Relaxed surfaces of VTi5Fe4 (R-3m)

Miller indices refer to the conventional cell with roughly a = 4.2 Å, c = 25.8 Å. A slab's termination, or an adsorbate's site, needn't be the most stable one. Unless it was free, the lattice is the bulk crystal's, which may come from another functional.

A (10-11) slab (24 Fe, 30 Ti and 6 V atoms, net moment 8.4 μB), relaxed in r2SCAN:
60
Lattice="8.4188 0 0 -2.1047 8.7261 0 0 0 25.5298" pbc="T T F"
V 0.002 2.787 7.178
Ti 2.088 6.136 7.778
Ti 6.335 6.126 7.769
Fe 2.094 3.505 8.105
Fe 6.328 3.505 8.103
Ti 2.194 0.947 8.262
Ti 6.233 0.95 8.257
Fe 4.203 7.113 8.849
Fe 0.008 7.135 8.881
Ti 4.21 4.573 9.061
Ti 0.001 4.654 9.153
Fe -0.001 2.026 9.421
Fe 4.212 2.011 9.448
Ti 6.312 8.163 9.723
Ti 2.108 8.139 9.767
Fe 2.11 5.615 10.185
Fe 6.31 5.618 10.178
Ti 2.109 3.135 10.559
Ti 6.31 3.134 10.558
V 2.095 0.517 10.887
V 6.325 0.51 10.886
Ti -0.005 6.606 11.333
Ti 4.215 6.583 11.3
Fe 0 4.115 11.676
Fe 4.21 4.113 11.662
Ti 4.212 1.599 12.044
Ti -0.002 1.615 12.052
Fe 2.105 7.702 12.396
Fe 6.314 7.704 12.388
Ti 2.105 5.125 12.765
Ti 6.314 5.125 12.765
Fe 2.104 2.547 13.134
Fe 6.314 2.545 13.142
Ti 4.211 8.634 13.478
Ti -0.002 8.65 13.485
Fe 0 6.136 13.867
Fe 4.21 6.134 13.854
Ti 4.214 3.643 14.196
Ti -0.006 3.666 14.229
V -0.011 1.013 14.644
V 4.22 1.006 14.643
Ti 2.1 7.114 14.971
Ti 6.318 7.115 14.972
Fe 2.099 4.634 15.345
Fe 6.318 4.631 15.352
Ti 2.101 2.11 15.763
Ti 6.316 2.086 15.806
Fe -0.002 8.238 16.081
Fe 4.211 8.223 16.109
Ti 4.209 5.595 16.377
Ti 0 5.676 16.469
Fe 4.201 3.114 16.649
Fe 0.006 3.136 16.68
Ti 0.081 0.573 17.273
Ti 4.121 0.576 17.267
Fe 2.115 6.744 17.425
Fe 6.3 6.744 17.427
Ti 2.121 4.113 17.751
Ti 6.293 4.123 17.76
V 4.207 7.462 18.351

A (10-11) slab (12 Fe, 15 Ti and 3 V atoms, net moment 4 μB), relaxed in r2SCAN with the first 12 atoms held:
30
Lattice="4.2094 0 0 -2.1047 8.7261 0 0 0 25.1572" pbc="T T F"
Ti 2.105 3.157 10.587
V 2.105 0.508 10.96
Ti 0 6.584 11.332
Fe 0 4.125 11.678
Ti 0 1.619 12.031
Fe 2.105 7.664 12.408
Ti 2.105 5.125 12.765
Fe 2.105 2.585 13.122
Ti 0 8.63 13.499
Fe 0 6.125 13.851
Ti 0 3.665 14.197
V 0 1.015 14.57
V 0 0.083 7.213
Ti 2.105 6.076 7.76
Fe 2.105 3.581 8.055
Ti 2.105 1.102 8.448
Fe 0 7.189 8.76
Ti 0 4.561 9.078
Fe 0 2.008 9.55
Ti 2.105 8.135 9.822
Fe 2.105 5.638 10.166
Ti 2.105 7.112 14.977
Fe 2.105 4.627 15.353
Ti 2.105 2.093 15.741
Fe 0 8.244 16.097
Ti 0 5.662 16.431
Fe 0 3.116 16.634
Ti 0 0.653 17.222
Fe 2.105 6.782 17.457
Ti 2.105 4.051 17.715

A (0001) slab (8 Fe, 10 Ti and 2 V atoms, net moment 6.7 μB), relaxed in r2SCAN with the first 10 atoms held:
20
Lattice="4.2094 0 0 -2.1047 3.6454 0 0 0 31.0308" pbc="T T F"
Fe 2.105 1.215 11.558
Ti 0 0 12.364
Fe 0 2.43 13.283
Ti 2.105 1.215 14.088
V 0 0 15.04
Ti 0 2.43 15.991
Fe 2.105 1.215 16.796
Ti 0 0 17.715
Fe 0 2.43 18.521
Ti 2.105 1.215 19.36
Ti 0 0 7.376
Fe 0 2.43 8.226
Ti 2.105 1.215 8.97
Fe 0 0 9.82
Ti 0 2.43 10.697
Fe 0 0 20.205
Ti 0 2.43 21.037
Fe 2.105 1.215 21.898
Ti 0 0 22.656
V 0 2.43 23.708

A (11-20) slab (20 Fe, 25 Ti and 5 V atoms, net moment 6.6 μB), relaxed in r2SCAN:
50
Lattice="7.2909 0 0 2.4303 8.6411 0 0 0 23.1188" pbc="T T F"
V 0 0 7.127
Ti 2.527 0.961 7.189
Ti 7.195 7.68 7.189
Ti 7.334 2.723 7.268
Ti 4.861 4.321 7.255
Ti 2.387 5.918 7.268
Fe 4.908 1.703 7.364
Fe 2.458 3.459 7.364
Fe 7.263 5.182 7.364
Fe 4.813 6.938 7.364
V 3.645 0 9.401
Ti 6.104 0.931 9.381
Fe 1.22 1.714 9.377
Ti 3.654 2.665 9.446
Fe 6.084 3.477 9.411
Fe 3.637 5.164 9.411
Ti 6.067 5.976 9.446
Fe 8.501 6.927 9.377
Ti 3.617 7.71 9.381
Ti 1.215 4.321 9.457
V 0 0 11.559
Ti 2.432 0.941 11.559
Fe 4.867 1.721 11.559
Ti 7.285 2.659 11.559
Fe 2.426 3.468 11.559
Ti 4.861 4.321 11.559
Fe 7.295 5.173 11.559
Ti 2.436 5.982 11.559
Fe 4.854 6.92 11.559
Ti 7.289 7.701 11.559
V 3.645 0 13.717
Ti 6.104 0.931 13.738
Fe 1.22 1.714 13.742
Ti 3.654 2.665 13.672
Fe 6.084 3.477 13.708
Ti 1.215 4.321 13.662
Fe 3.637 5.164 13.708
Ti 6.067 5.976 13.672
Fe 8.501 6.927 13.742
Ti 3.617 7.71 13.738
Fe 4.908 1.703 15.755
Fe 2.458 3.459 15.755
Fe 7.263 5.182 15.755
Fe 4.813 6.938 15.755
Ti 2.527 0.961 15.93
Ti 7.334 2.723 15.851
Ti 4.861 4.321 15.864
Ti 2.387 5.918 15.851
Ti 7.195 7.68 15.93
V 0 0 15.992

A (1 0 -1 10) slab (20 Fe, 25 Ti and 5 V atoms, net moment 8.5 μB), relaxed in r2SCAN:
50
Lattice="4.2094 0 0 0 14.9106 0 0 0 23.2926" pbc="T T F"
V 2.105 8.949 7.178
Ti 0 13.569 7.234
Ti 0 10.498 7.298
Fe 2.105 0.139 7.407
Ti 0 1.56 7.373
Fe 2.105 3.068 7.439
Ti 0 4.514 7.413
Ti 0 7.392 7.445
Fe 2.105 5.965 7.509
Fe 2.105 11.953 7.538
V 0 12.006 9.384
Ti 2.105 13.55 9.434
Fe 0 0.096 9.494
Ti 2.105 1.619 9.484
Fe 0 3.075 9.526
Fe 0 8.957 9.455
Ti 2.105 10.415 9.504
Ti 2.105 4.531 9.586
Fe 0 6.004 9.556
Ti 2.105 7.472 9.566
V 2.105 0.056 11.646
Ti 0 1.624 11.62
Ti 0 7.512 11.646
Fe 2.105 8.98 11.617
Ti 0 10.444 11.633
Fe 2.105 11.966 11.603
Fe 2.105 3.057 11.69
Ti 0 4.579 11.66
Fe 2.105 6.043 11.675
Ti 0 13.399 11.672
Ti 2.105 7.551 13.726
Fe 0 9.019 13.737
Ti 2.105 10.492 13.706
Fe 0 0.017 13.799
Ti 2.105 4.608 13.789
Fe 0 6.066 13.837
Fe 0 11.948 13.767
Ti 2.105 13.404 13.809
Ti 2.105 1.473 13.858
V 0 3.017 13.908
Fe 2.105 3.07 15.754
Ti 0 7.631 15.847
Fe 2.105 9.058 15.784
Ti 0 10.51 15.88
Fe 2.105 11.955 15.853
Ti 0 13.463 15.92
Fe 2.105 14.884 15.885
Ti 0 4.526 15.994
Ti 0 1.455 16.058
V 2.105 6.074 16.114

A (01-12) slab (12 Fe, 15 Ti and 3 V atoms, net moment 8.6 μB), relaxed in r2SCAN with the first 10 atoms held:
30
Lattice="4.2094 0 0 0 8.9763 0 0 0 24.5337" pbc="T T F"
Ti 0 0.602 10.889
Fe 2.105 4.982 10.859
Fe 0 2.993 11.562
Ti 2.105 7.589 11.592
Ti 0 5.429 12.247
Fe 2.105 1.049 12.277
Ti 2.105 3.44 12.95
Fe 0 8.035 12.98
Ti 0 1.527 13.674
V 2.105 6.015 13.674
Ti 2.105 1.568 7.403
Fe 0 5.765 7.445
Fe 2.105 4.064 7.995
Ti 0 8.588 8.041
Fe 0 1.978 8.698
Ti 2.105 6.498 8.655
Fe 2.105 0.063 9.404
Ti 0 4.419 9.448
V 0 7.015 10.088
Ti 2.105 2.509 10.162
Fe 0 4.002 14.395
Ti 2.105 8.594 14.351
Fe 2.105 2.055 15.115
Ti 0 6.532 15.107
Fe 0 0.122 15.825
Ti 2.105 4.615 15.885
Ti 0 2.607 16.337
Fe 2.105 7.236 16.423
Ti 2.105 0.525 17.118
V 0 7.523 17.62

A (11-23) slab (20 Fe, 25 Ti and 5 V atoms, net moment 16.1 μB), relaxed in r2SCAN with the first 20 atoms held:
50
Lattice="7.2909 0 0 -1.2151 8.8937 0 0 0 24.6994" pbc="T T F"
Fe 3.645 3.519 10.391
Ti 6.076 4.302 10.582
Fe 1.215 5.195 10.799
Ti 3.645 5.977 10.99
V 6.076 6.901 11.215
Ti 1.215 7.826 11.44
Fe 3.645 8.608 11.63
Ti 0 0.607 11.848
Fe 2.43 1.39 12.039
Ti 4.861 2.205 12.237
Fe 0 3.021 12.436
Ti 2.43 3.804 12.626
Fe 4.861 4.697 12.844
Ti 0 5.479 13.034
V 2.43 6.403 13.26
Ti 4.861 7.328 13.485
Fe 0 8.11 13.675
Ti 3.645 0.109 13.893
Fe 6.076 0.892 14.084
Ti 1.215 1.707 14.282
Ti 1.14 8.868 7.39
Fe 4.79 0.805 7.698
Ti -0.037 1.601 7.728
Fe 2.383 2.323 7.969
Ti 4.83 3.256 8.099
Fe -0.018 4.007 8.373
Ti 2.364 4.82 8.467
Fe 4.857 5.684 8.79
Ti -0.015 6.492 8.908
V 2.461 7.383 9.027
Ti 4.913 8.286 9.324
Fe 1.232 0.188 9.538
Ti 3.667 1.073 9.812
Fe 6.094 1.867 9.96
Ti 1.224 2.691 10.191
Fe 3.644 2.535 14.527
Ti 6.06 3.327 14.669
Fe 1.196 4.219 14.945
Ti 3.6 5.004 15.126
V 6.08 5.92 15.41
Ti 1.316 6.821 15.638
Fe 3.703 7.612 15.642
Ti -1.157 8.477 16.019
Fe 2.472 0.438 16.124
Ti 4.892 1.159 16.399
Fe 0.066 2.088 16.536
Ti 2.482 2.822 16.74
Fe 4.959 3.741 16.883
Ti 0.022 4.461 17.101
V 4.573 6.258 17.349

A (10-17) slab (32 Fe, 40 Ti and 8 V atoms, net moment 11.6 μB), relaxed in r2SCAN with the first 30 atoms held:
80
Lattice="8.4188 0 0 -2.1047 12.1252 0 0 0 25.0917" pbc="T T F"
Ti 2.105 9.557 10.803
Ti 6.314 9.557 10.803
Fe 0 11.064 11.025
Fe 4.209 11.064 11.025
Ti 0 0.365 11.326
Ti 4.209 0.365 11.326
V 2.105 1.896 11.524
V 6.314 1.896 11.524
Ti 0 3.426 11.723
Ti 4.209 3.426 11.723
Fe 2.105 4.853 12.024
Fe 6.314 4.853 12.024
Ti 0 6.36 12.245
Ti 4.209 6.36 12.245
Fe 2.105 7.787 12.546
Fe 6.314 7.787 12.546
Ti 0 9.237 12.823
Ti 4.209 9.237 12.823
Fe 2.105 10.687 13.101
Fe 6.314 10.687 13.101
Ti 0 12.114 13.401
Ti 4.209 12.114 13.401
Fe 0 1.497 13.623
Fe 4.209 1.497 13.623
Ti 2.105 2.923 13.924
Ti 6.314 2.923 13.924
V 0 4.453 14.122
V 4.209 4.453 14.122
Ti 2.105 5.984 14.321
Ti 6.314 5.984 14.321
Fe 2.105 2.91 7.389
Ti -0.197 4.017 7.703
Ti 4.409 4.015 7.705
Fe 2.1 5.437 7.801
Fe 6.315 5.653 7.988
Ti -0.005 7.037 8.08
Ti 4.213 7.027 8.084
Fe 6.312 8.494 8.446
Fe 2.106 8.454 8.464
Ti 0.013 9.902 8.706
Ti 4.195 9.897 8.712
V 2.124 11.521 8.743
V 6.29 11.488 8.748
Ti 6.319 1.004 9.039
Ti 2.098 0.896 9.141
Fe 0.003 2.28 9.498
Fe 4.208 2.278 9.497
Ti 2.105 3.803 9.638
Ti 6.315 3.8 9.685
Fe 0.002 5.227 9.897
Fe 4.208 5.226 9.898
Ti 2.104 6.666 10.2
Ti 6.315 6.671 10.221
Fe 0.003 8.134 10.47
Fe 4.207 8.131 10.472
Fe -0.005 7.424 14.685
Fe 4.215 7.423 14.684
Ti 2.104 8.893 14.866
Ti 6.314 8.902 14.88
Fe -0.001 10.35 15.177
Fe 4.21 10.35 15.177
Ti 2.104 11.829 15.372
Ti 6.314 11.801 15.412
Fe 2.099 1.091 15.665
Fe 6.32 1.092 15.665
Ti -0.002 2.511 16.041
Fe 2.108 4.139 16.023
Fe 6.311 4.136 16.025
Ti 4.212 2.46 16.075
Ti -0.009 5.521 16.503
Ti 4.218 5.524 16.494
V 2.105 7.011 16.889
V 6.314 7.064 16.886
Ti 0.033 8.619 16.982
Ti 4.176 8.621 16.981
Fe 2.105 9.959 17.045
Fe 6.315 10.131 17.266
Ti 0.225 11.534 17.4
Ti 3.985 11.535 17.4
Fe 0 0.411 17.746

A (2 1 -3 10) slab (36 Fe, 45 Ti and 9 V atoms, net moment 34.8 μB), relaxed in r2SCAN with the first 40 atoms held:
90
Lattice="9.9143 0 0 -1.7872 10.9927 0 0 0 25.6481" pbc="T T F"
Ti 4.119 1.476 11
Fe 2.722 3.666 11.026
Ti 1.425 5.873 10.998
V 0 8.059 11.039
Ti 4.957 8.059 11.039
Fe 3.63 10.262 11.027
Fe 8.979 1.46 11.052
Ti 7.582 3.651 11.078
Fe 6.284 5.857 11.051
Ti -1.425 10.246 11.08
Fe 5.417 3.299 12.244
Ti 4.119 5.505 12.217
Fe 2.722 7.696 12.242
Ti 1.425 9.903 12.215
V 1.787 1.097 12.256
Ti 6.744 1.097 12.256
Ti 0.362 3.283 12.297
Fe 8.979 5.49 12.269
Ti 7.582 7.68 12.295
Fe 6.284 9.887 12.267
Ti 3.212 2.94 13.431
Ti 4.119 9.535 13.433
Fe 4.51 0.733 13.459
Ti 9.37 0.717 13.511
Fe 8.071 2.924 13.484
V 1.787 5.126 13.472
Ti 6.744 5.126 13.472
Ti 0.362 7.312 13.513
Fe 5.417 7.328 13.461
Fe -0.935 9.519 13.486
Ti 5.906 2.572 14.65
Ti 3.212 6.97 14.648
Ti 2.15 0.349 14.73
Fe 7.205 0.365 14.677
Fe 0.852 2.556 14.702
Ti -0.545 4.747 14.728
Fe 4.51 4.763 14.676
Fe 8.071 6.954 14.701
V 1.787 9.156 14.689
Ti 6.744 9.156 14.689
Ti 2.448 0.309 7.383
Fe 7.271 0.298 7.432
Ti 5.781 2.544 7.385
Fe 4.628 4.72 7.387
Ti 3.233 6.962 7.417
Ti 6.605 9.052 7.442
Fe 0.843 2.586 7.538
V -0.478 4.89 7.487
Fe 1.83 9.111 7.561
V 8.108 10.948 8.392
Ti 2.354 4.396 8.513
Ti -0.455 8.698 8.505
Fe 3.668 2.184 8.587
Ti 8.476 2.188 8.595
Fe 7.183 4.339 8.6
Ti 5.879 6.541 8.627
Fe 0.96 6.57 8.631
Fe 4.549 8.741 8.61
Ti 3.235 10.983 8.567
Ti 1.375 1.821 9.749
V -0.014 4.064 9.71
Fe 6.284 1.833 9.789
Ti 4.96 4.015 9.827
Fe 3.652 6.23 9.756
Ti 8.489 6.225 9.815
Ti 2.324 8.447 9.791
Fe 7.195 8.44 9.782
Fe 0.874 10.609 9.755
Ti 5.84 10.613 9.845
Fe 9.828 0.023 15.906
Ti 8.485 2.22 15.937
Ti 2.229 4.353 15.891
Fe 7.184 4.424 15.889
Fe 0.91 6.628 15.921
Ti 5.862 6.586 15.867
Fe 4.484 8.785 15.941
Ti 3.218 10.984 15.893
Ti -0.542 8.805 15.98
V 3.616 2.198 16.129
Fe 0.907 10.667 16.931
Fe 6.224 1.869 17.016
Fe -0.017 4.146 16.969
Fe 7.102 8.484 17.024
Ti 1.097 1.848 17.098
Ti 5.132 4.186 17.097
Ti 8.449 6.277 17.102
Ti 5.924 10.656 17.106
Ti 2.247 8.517 17.212
V 3.444 6.25 17.261
Ti 5.116 7.988 18.14
